Relaxed crystal structures

RaMgGe (P4/nmm), relaxed in r2SCAN:
{"group": "P4/nmm", "origin": 2, "cell": {"a": 4.734, "c": 8.161}, "sites": [["Mg", "2a", 0.75, 0.25, 0], ["Ra", "2c", 0.25, 0.25, 0.6625], ["Ge", "2c", 0.25, 0.25, 0.1965]]}

SrMgGe (Pnma), relaxed in r2SCANh:
{"group": "Pnma", "cell": {"a": 7.836, "b": 4.61, "c": 8.534}, "sites": [["Sr", "4c", 0.0153, 0.25, 0.6841], ["Mg", "4c", 0.1418, 0.25, 0.0638], ["Ge", "4c", 0.2807, 0.25, 0.3914]]}

Ba5Mg19Ge12 (P-62m), relaxed in r2SCAN:
{"group": "P-62m", "cell": {"a": 14.744, "c": 4.501}, "sites": [["Ba", "2c", "1/3", "2/3", 0], ["Ba", "3g", 0.8105, 0, 0.5], ["Mg", "1a", 0, 0, 0], ["Mg", "3g", 0.2813, 0, 0.5], ["Mg", "3f", 0.4422, 0, 0], ["Mg", "6j", 0.3752, 0.1749, 0], ["Mg", "6k", 0.4848, 0.3616, 0.5], ["Ge", "3f", 0.1764, 0, 0], ["Ge", "3f", 0.629, 0, 0], ["Ge", "6k", 0.4783, 0.1678, 0.5]]}

Ba3Mg4Ge4 (Immm), relaxed in r2SCANh:
{"group": "Immm", "cell": {"a": 15.823, "b": 7.505, "c": 4.899}, "sites": [["Ba", "2d", 0.5, 0, 0.5], ["Ba", "4e", 0.1196, 0, 0], ["Mg", "8n", 0.3294, 0.2023, 0], ["Ge", "4f", 0.2184, 0.5, 0], ["Ge", "4h", 0, 0.1754, 0.5]]}

Ba2MgGe2 (P4/mbm), relaxed in r2SCANh:
{"group": "P4/mbm", "cell": {"a": 7.757, "c": 5.186}, "sites": [["Mg", "2a", 0, 0, 0], ["Ge", "4g", 0.1161, 0.6161, 0], ["Ba", "4h", 0.3265, 0.8265, 0.5]]}

Ba2Mg4Ge3 (P-62m), relaxed in r2SCAN:
{"group": "P-62m", "cell": {"a": 15.241, "c": 4.643}, "sites": [["Ba", "2c", "1/3", "2/3", 0], ["Ba", "3g", 0.8141, 0, 0.5], ["Ba", "3f", 0.43, 0, 0], ["Mg", "1a", 0, 0, 0], ["Mg", "3g", 0.2688, 0, 0.5], ["Mg", "6j", 0.3722, 0.1853, 0], ["Mg", "6k", 0.4794, 0.3564, 0.5], ["Ge", "3f", 0.1754, 0, 0], ["Ge", "3f", 0.639, 0, 0], ["Ge", "6k", 0.4717, 0.1743, 0.5]]}

BaMg5Ge3 (Pnma), relaxed in r2SCANh:
{"group": "Pnma", "cell": {"a": 14.613, "b": 4.428, "c": 12.618}, "sites": [["Ba", "4c", 0.2918, 0.25, 0.0846], ["Mg", "4c", 0.5097, 0.25, 0.903], ["Mg", "4c", 0.3258, 0.25, 0.7808], ["Mg", "4c", 0.3068, 0.25, 0.38], ["Mg", "4c", 0.0635, 0.25, 0.9642], ["Mg", "4c", 0.517, 0.25, 0.2961], ["Ge", "4c", 0.3653, 0.75, 0.2695], ["Ge", "4c", 0.1159, 0.75, 0.0799], ["Ge", "4c", 0.3937, 0.75, 0.8995]]}

BaMg5Ge3 (Pnma), relaxed in r2SCAN:
{"group": "Pnma", "cell": {"a": 14.639, "b": 4.431, "c": 12.634}, "sites": [["Ba", "4c", 0.292, 0.25, 0.0844], ["Mg", "4c", 0.5098, 0.25, 0.903], ["Mg", "4c", 0.3259, 0.25, 0.781], ["Mg", "4c", 0.307, 0.25, 0.3799], ["Mg", "4c", 0.0633, 0.25, 0.9642], ["Mg", "4c", 0.5171, 0.25, 0.2963], ["Ge", "4c", 0.3654, 0.75, 0.2694], ["Ge", "4c", 0.1162, 0.75, 0.08], ["Ge", "4c", 0.3938, 0.75, 0.8993]]}

BaMg5Ge3 (Pnma), relaxed in r2SCAN:
{"group": "Pnma", "cell": {"a": 21.84, "b": 4.411, "c": 8.536}, "sites": [["Ba", "4c", 0.1379, 0.25, 0.8757], ["Mg", "4c", 0.3019, 0.25, 0.6937], ["Mg", "4c", 0.4978, 0.25, 0.3695], ["Mg", "4c", 0.0027, 0.25, 0.6202], ["Mg", "4c", 0.1095, 0.25, 0.3781], ["Mg", "4c", 0.2988, 0.25, 0.0596], ["Ge", "4c", 0.4201, 0.25, 0.1125], ["Ge", "4c", 0.2379, 0.25, 0.3729], ["Ge", "4c", 0.4256, 0.25, 0.6362]]}

BaMg5Ge3 (Cmcm), relaxed in r2SCAN:
{"group": "Cmcm", "cell": {"a": 4.434, "b": 14.537, "c": 13.172}, "sites": [["Ba", "4c", 0, 0.8396, 0.25], ["Mg", "8f", 0, 0.1934, 0.0628], ["Mg", "8f", 0, 0.5508, 0.1408], ["Mg", "4a", 0, 0, 0], ["Ge", "4c", 0, 0.0998, 0.25], ["Ge", "8f", 0, 0.377, 0.0504]]}
